Relaxed surfaces of AgCu2O4 (C2/m)

Miller indices refer to the conventional cell with roughly a = 11.4 Å, b = 2.8 Å, c = 5.3 Å, beta = 108.2°. A slab's termination, or an adsorbate's site, needn't be the most stable one. Unless it was free, the lattice is the bulk crystal's, which may come from another functional.

A (100) slab (2 Ag, 4 Cu and 8 O atoms), relaxed in RPBE:
14
Lattice="2.8418 0 0 0 5.4334 0 0 0 24.2593" pbc="T T F"
O 0 1.499 7.202
Cu 1.421 2.716 7.232
O 0 3.933 7.201
Ag 0 5.433 8.753
O 0 1.497 10.309
Cu 1.421 2.716 10.285
O 0 3.936 10.309
Cu 0 0.001 13.974
O 1.421 1.22 13.951
O 1.421 4.215 13.95
Ag 1.421 2.718 15.506
Cu 0 0.001 17.027
O 1.421 1.218 17.058
O 1.421 4.218 17.058

A (100) slab with F added as an adsorbate (4 Ag, 8 Cu, 1 F and 16 O atoms), relaxed in RPBE with the first 14 atoms held:
29
Lattice="-5.6835 0 0 -2.8418 -5.4334 0 0 0 24.2593" pbc="T T F"
O -5.684 -3.934 5.952
O -2.842 -3.934 5.952
Cu -4.263 -2.717 5.982
Cu -1.421 -2.717 5.982
O -5.684 -1.501 5.951
O -2.842 -1.501 5.951
Ag -2.842 -0.001 7.503
Ag 0 -0.001 7.503
Cu -4.263 -2.717 9.035
Cu -1.421 -2.717 9.035
O -5.684 -3.936 9.059
O -2.842 -3.936 9.059
O -5.684 -1.498 9.059
O -2.842 -1.498 9.059
O -7.102 -4.26 12.719
O -4.261 -4.26 12.719
O -4.26 -1.268 12.717
O -1.42 -1.269 12.717
Cu -5.681 -0.048 12.74
Cu -2.84 -0.047 12.755
Ag -7.103 -2.764 14.259
Ag -4.261 -2.764 14.259
O -7.129 -4.247 15.766
O -4.236 -4.247 15.766
O -4.287 -1.281 15.766
O -1.395 -1.281 15.765
Cu -5.683 -0.047 15.753
Cu -2.841 -0.047 16.021
F -2.837 -0.047 17.897

A (100) slab with F added as an adsorbate (4 Ag, 8 Cu, 1 F and 16 O atoms), relaxed in RPBE with the first 14 atoms held:
29
Lattice="-5.6835 0 0 -2.8418 -5.4334 0 0 0 24.2593" pbc="T T F"
O -5.684 -3.934 5.952
O -2.842 -3.934 5.952
Cu -4.263 -2.717 5.982
Cu -1.421 -2.717 5.982
O -5.684 -1.501 5.951
O -2.842 -1.501 5.951
Ag -2.842 -0.001 7.503
Ag 0 -0.001 7.503
Cu -4.263 -2.717 9.035
Cu -1.421 -2.717 9.035
O -5.684 -3.936 9.059
O -2.842 -3.936 9.059
O -5.684 -1.498 9.059
O -2.842 -1.498 9.059
Cu -5.683 -5.403 12.619
Cu -2.843 -5.403 12.619
O -7.104 -4.185 12.584
O -4.263 -4.174 12.592
O -4.263 -1.188 12.583
O -1.421 -1.199 12.591
Ag -4.263 -2.663 14.112
Ag -1.421 -2.709 14.112
O -4.263 -4.128 15.568
O -1.421 -1.243 15.567
Cu -5.672 -5.402 15.736
Cu -2.854 -5.402 15.736
O -7.104 -4.179 15.705
O -4.263 -1.192 15.704
F -4.263 -5.405 17.556

A (100) slab (4 Ag, 8 Cu and 16 O atoms), relaxed in RPBE with the first 14 atoms held:
28
Lattice="-5.6835 0 0 -2.8418 -5.4334 0 0 0 24.2593" pbc="T T F"
O -5.684 -3.934 5.952
O -2.842 -3.934 5.952
Cu -4.263 -2.717 5.982
Cu -1.421 -2.717 5.982
O -5.684 -1.501 5.951
O -2.842 -1.501 5.951
Ag -2.842 -0.001 7.503
Ag 0 -0.001 7.503
Cu -4.263 -2.717 9.035
Cu -1.421 -2.717 9.035
O -5.684 -3.936 9.059
O -2.842 -3.936 9.059
O -5.684 -1.498 9.059
O -2.842 -1.498 9.059
Cu -5.683 -5.415 12.723
Cu -2.841 -5.415 12.723
O -7.104 -4.196 12.699
O -4.262 -4.196 12.7
O -4.262 -1.2 12.698
O -1.42 -1.2 12.699
Ag -4.262 -2.697 14.255
Ag -1.42 -2.697 14.255
Cu -5.679 -5.413 15.776
Cu -2.837 -5.413 15.777
O -7.099 -4.197 15.809
O -4.258 -4.196 15.809
O -4.257 -1.195 15.807
O -1.416 -1.195 15.807
